Relaxed structures: P42/mnm MgF2(110) on P63/mmc Al5C3N(0001)

2 cells of MgF2(110) on 4 of Al5C3N(0001), with [001] along [1-100]; the film is strained by +2.4% and −4.9% in the plane and +1.5% along its normal. The learned potential PET-MAD placed the film on the substrate, for up to three pairs of terminations. DFT then relaxed up to 6 Å on each side of the interface, with the rest of the substrate held and the rest of the film rigid, and the same atoms of each slab alone.

The interface (40 Al, 24 C, 48 F, 24 Mg and 8 N atoms), relaxed in r2SCAN+rVV10:
144
Lattice="0 5.7543 0 -6.6445 0 0 0 0 53.76" pbc="T T F"
N -4.981 2.874 6.9
N -1.659 2.874 6.9
N -6.642 5.751 6.9
N -3.32 5.751 6.9
Al -4.982 0.956 7.04
Al -1.66 0.956 7.04
Al -6.643 3.833 7.04
Al -3.321 3.833 7.04
Al -4.982 2.873 8.931
Al -1.66 2.873 8.931
Al -6.643 5.75 8.931
Al -3.321 5.75 8.931
C -4.981 0.955 9.251
C -1.659 0.955 9.251
C -6.642 3.832 9.251
C -3.32 3.832 9.251
Al -4.983 0.959 11.163
Al -1.661 0.959 11.163
Al -3.322 3.836 11.163
Al 0 3.836 11.163
C -3.322 0 12.153
C 0 0 12.153
C -4.983 2.877 12.153
C -1.661 2.877 12.153
Al -3.322 1.918 13.144
Al 0 1.918 13.144
Al -4.983 4.795 13.144
Al -1.661 4.795 13.144
C -3.322 1.918 15.06
C 0 1.918 15.06
C -4.983 4.795 15.06
C -1.661 4.795 15.06
Al -3.322 0 15.352
Al 0 0 15.352
Al -4.983 2.877 15.352
Al -1.661 2.877 15.352
N -3.322 0 17.342
N 0 0 17.342
Al -3.322 1.918 17.342
Al 0 1.918 17.342
N -4.983 2.877 17.342
N -1.661 2.877 17.342
Al -4.983 4.795 17.342
Al -1.661 4.795 17.342
Al -3.322 0 19.332
Al 0 0 19.332
Al -4.983 2.877 19.332
Al -1.661 2.877 19.332
C -3.322 1.918 19.624
C 0 1.918 19.624
C -4.983 4.795 19.624
C -1.661 4.795 19.624
Al -3.308 1.923 21.544
Al -0.013 1.91 21.537
Al -4.971 4.787 21.537
Al -1.676 4.8 21.544
C -0.006 0.009 22.512
C -4.978 2.886 22.512
C -1.672 2.863 22.555
C -3.311 5.74 22.556
Al -4.995 0.977 23.504
Al -6.633 3.854 23.504
Al -1.631 0.935 23.566
Al -3.353 3.812 23.566
C -4.972 0.977 25.4
C -0.012 3.854 25.4
C -1.637 0.948 25.547
C -3.347 3.825 25.547
Al -3.339 0.015 25.627
Al -1.645 2.892 25.627
Al -5.046 2.862 25.806
Al -6.582 5.739 25.806
F -5.511 2.8 27.764
F -6.12 5.677 27.764
F -3.78 1.31 28.955
Mg -5.809 1.364 28.982
F -1.193 1.457 28.999
Mg -2.582 2.825 29.013
Mg -5.821 4.241 28.981
F -1.207 4.187 28.955
F -3.794 4.335 28.999
Mg -2.405 5.702 29.013
F -5.796 2.806 30.327
F -5.835 5.683 30.327
F -2.534 2.814 30.989
F -2.452 5.691 30.989
F -4.486 1.366 32.308
Mg -2.492 1.374 32.312
F -0.5 1.379 32.311
Mg -5.809 2.811 32.305
F -0.501 4.243 32.308
F -4.487 4.256 32.311
Mg -2.495 4.252 32.312
Mg -5.822 5.688 32.305
F -2.494 2.812 33.629
F -2.494 5.689 33.629
F -5.816 2.812 34.292
F -5.816 5.689 34.292
Mg -5.815 1.374 35.606
F -3.821 1.378 35.607
F -1.165 1.371 35.606
Mg -2.493 2.814 35.606
F -1.165 4.249 35.606
Mg -5.815 4.251 35.606
F -3.821 4.255 35.607
Mg -2.493 5.691 35.606
F -5.816 2.812 36.92
F -5.816 5.689 36.92
F -2.493 2.812 37.584
F -2.493 5.689 37.584
F -4.487 1.371 38.897
Mg -2.493 1.374 38.898
F -0.498 1.378 38.899
Mg -5.815 2.814 38.898
F -4.487 4.249 38.897
Mg -2.493 4.251 38.898
F -0.498 4.255 38.899
Mg -5.815 5.691 38.898
F -2.494 2.812 40.212
F -2.494 5.689 40.212
F -5.816 2.812 40.875
F -5.816 5.689 40.875
Mg -5.815 1.374 42.16
F -3.824 1.374 42.211
F -1.159 1.374 42.21
Mg -2.492 2.813 42.243
Mg -5.815 4.251 42.16
F -3.824 4.251 42.211
F -1.159 4.251 42.21
Mg -2.492 5.69 42.243
F -5.818 2.812 43.484
F -5.818 5.689 43.484
F -2.491 2.813 44.23
F -2.491 5.691 44.23
Mg -5.814 2.812 45.396
Mg -5.814 5.689 45.396
F -4.549 1.373 45.619
Mg -2.492 1.376 45.649
F -0.434 1.372 45.616
F -0.434 4.25 45.616
F -4.549 4.25 45.619
Mg -2.492 4.253 45.649
F -2.493 2.814 46.848
F -2.493 5.691 46.848

The strained slab of P42/mnm MgF2(110) alone (48 F and 24 Mg atoms), relaxed in r2SCAN+rVV10:
72
Lattice="0 5.7543 0 -6.6445 0 0 0 0 33.6" pbc="T T F"
F -5.816 2.806 7.209
F -5.816 5.683 7.209
Mg -5.816 1.367 8.393
F -3.757 1.367 8.445
F -1.23 1.367 8.445
Mg -5.816 4.245 8.393
F -3.757 4.244 8.445
F -1.23 4.244 8.445
Mg -2.494 2.806 8.649
Mg -2.494 5.683 8.649
F -5.815 2.806 9.826
F -5.815 5.683 9.826
F -2.494 2.805 10.568
F -2.494 5.683 10.568
Mg -5.816 2.806 11.809
Mg -5.816 5.683 11.809
F -4.483 1.367 11.851
Mg -2.494 1.367 11.89
F -0.504 1.367 11.851
F -4.483 4.244 11.851
Mg -2.494 4.244 11.89
F -0.504 4.244 11.851
F -2.494 2.805 13.179
F -2.494 5.683 13.179
F -5.816 2.806 13.842
F -5.816 5.683 13.842
Mg -5.816 1.367 15.157
F -3.821 1.371 15.158
F -1.165 1.365 15.156
Mg -2.493 2.807 15.156
Mg -5.816 4.245 15.157
F -3.821 4.248 15.158
F -1.165 4.242 15.156
Mg -2.493 5.684 15.156
F -5.816 2.805 16.471
F -5.816 5.683 16.471
F -2.494 2.806 17.134
F -2.494 5.683 17.134
F -4.488 1.365 18.448
Mg -2.493 1.367 18.448
F -0.498 1.371 18.449
Mg -5.815 2.807 18.448
F -4.488 4.242 18.448
Mg -2.493 4.245 18.448
F -0.498 4.248 18.449
Mg -5.815 5.684 18.448
F -2.494 2.805 19.762
F -2.494 5.683 19.762
F -5.816 2.806 20.426
F -5.816 5.683 20.426
Mg -5.815 1.367 21.71
Mg -5.815 4.245 21.71
F -3.824 1.367 21.761
F -1.159 1.367 21.76
Mg -2.492 2.806 21.793
F -3.824 4.244 21.761
F -1.159 4.244 21.76
Mg -2.492 5.684 21.793
F -5.818 2.805 23.034
F -5.818 5.682 23.034
F -2.491 2.807 23.781
F -2.491 5.684 23.781
Mg -5.815 2.805 24.947
Mg -5.815 5.683 24.947
F -4.549 1.367 25.169
Mg -2.492 1.369 25.2
F -0.435 1.366 25.167
F -4.549 4.244 25.169
Mg -2.492 4.247 25.2
F -0.435 4.243 25.167
F -2.493 2.808 26.398
F -2.493 5.685 26.398

The interface (40 Al, 24 C, 48 F, 24 Mg and 8 N atoms), relaxed in r2SCAN+rVV10:
144
Lattice="0 5.7543 0 -6.6445 0 0 0 0 53.76" pbc="T T F"
Al -4.984 2.876 6.899
Al -1.662 2.876 6.899
Al -3.323 5.753 6.899
Al -0.001 5.753 6.899
C -3.323 1.917 7.142
C -0.001 1.917 7.142
C -4.984 4.794 7.142
C -1.662 4.794 7.142
Al -6.641 1.916 9.084
Al -3.319 1.916 9.084
Al -4.98 4.793 9.084
Al -1.658 4.793 9.084
C -4.983 2.875 10.09
C -1.66 2.875 10.09
C -6.644 5.753 10.09
C -3.321 5.753 10.09
Al -4.983 0.958 11.075
Al -1.661 0.958 11.075
Al -3.322 3.835 11.075
Al 0 3.835 11.075
C -4.983 0.959 12.989
C -1.661 0.959 12.989
C -3.322 3.836 12.989
C 0 3.836 12.989
Al -3.322 0 13.281
Al 0 0 13.281
Al -4.983 2.877 13.281
Al -1.661 2.877 13.281
N -3.322 0 15.271
N 0 0 15.271
Al -4.983 0.959 15.271
Al -1.661 0.959 15.271
N -4.983 2.877 15.271
N -1.661 2.877 15.271
Al -3.322 3.836 15.271
Al 0 3.836 15.271
Al -3.322 0 17.261
Al 0 0 17.261
Al -4.983 2.877 17.261
Al -1.661 2.877 17.261
C -4.983 0.959 17.553
C -1.661 0.959 17.553
C -3.322 3.836 17.553
C 0 3.836 17.553
Al -4.983 0.959 19.469
Al -1.661 0.959 19.469
Al -3.322 3.836 19.469
Al 0 3.836 19.469
C -3.322 0 20.46
C 0 0 20.46
C -4.983 2.877 20.46
C -1.661 2.877 20.46
Al -6.638 1.919 21.45
Al -3.322 1.916 21.466
Al -4.99 4.796 21.451
Al -1.661 4.793 21.466
C -6.633 1.924 23.354
C -3.313 1.908 23.393
C -4.995 4.801 23.354
C -1.671 4.785 23.393
Al -6.633 0.021 23.7
Al -4.995 2.898 23.699
Al -1.629 2.854 23.679
Al -3.354 5.731 23.679
Al -3.319 1.919 25.504
Al -1.664 4.797 25.504
N -0.035 0.008 25.667
Al -6.609 1.913 25.74
N -4.948 2.884 25.665
Al -5.019 4.789 25.739
N -1.661 2.874 25.792
N -3.324 5.75 25.792
F -6.182 1.852 27.737
F -5.453 4.729 27.736
Mg -5.828 0.415 28.94
F -1.216 0.359 28.925
F -3.774 3.236 28.925
Mg -5.807 3.293 28.94
F -3.795 0.534 28.974
Mg -2.39 1.888 28.996
F -1.195 3.411 28.973
Mg -2.6 4.766 28.995
F -5.843 1.861 30.291
F -5.794 4.737 30.291
F -2.448 1.873 30.965
F -2.543 4.751 30.965
F -4.49 0.438 32.283
Mg -2.498 0.433 32.287
F -0.503 0.422 32.279
Mg -5.826 1.869 32.273
F -4.489 3.299 32.28
Mg -2.495 3.311 32.287
F -0.502 3.316 32.283
Mg -5.81 4.746 32.273
F -2.496 1.87 33.602
F -2.496 4.748 33.602
F -5.818 1.871 34.265
F -5.818 4.748 34.265
Mg -5.818 0.433 35.579
F -3.823 0.436 35.58
F -1.168 0.43 35.579
Mg -2.495 1.872 35.579
Mg -5.818 3.31 35.579
F -3.823 3.313 35.58
F -1.168 3.307 35.579
Mg -2.495 4.75 35.579
F -5.819 1.87 36.893
F -5.819 4.748 36.893
F -2.496 1.871 37.557
F -2.496 4.748 37.557
F -4.49 0.43 38.87
Mg -2.496 0.433 38.871
F -0.501 0.436 38.872
Mg -5.817 1.872 38.871
F -4.49 3.307 38.87
Mg -2.496 3.31 38.871
F -0.501 3.313 38.872
Mg -5.817 4.75 38.871
F -2.496 1.87 40.185
F -2.496 4.748 40.185
F -5.818 1.871 40.848
F -5.818 4.748 40.848
Mg -5.817 0.432 42.133
Mg -5.817 3.31 42.133
F -3.826 0.432 42.184
F -1.161 0.432 42.183
Mg -2.494 1.871 42.216
F -3.826 3.309 42.184
F -1.161 3.309 42.183
Mg -2.494 4.749 42.216
F -5.821 1.87 43.457
F -5.821 4.747 43.457
F -2.493 1.872 44.203
F -2.493 4.749 44.203
Mg -5.817 1.87 45.369
Mg -5.817 4.748 45.369
F -4.552 0.432 45.592
Mg -2.494 0.434 45.622
F -0.437 0.431 45.589
F -4.552 3.309 45.592
Mg -2.494 3.312 45.622
F -0.437 3.308 45.589
F -2.496 1.873 46.821
F -2.496 4.75 46.821
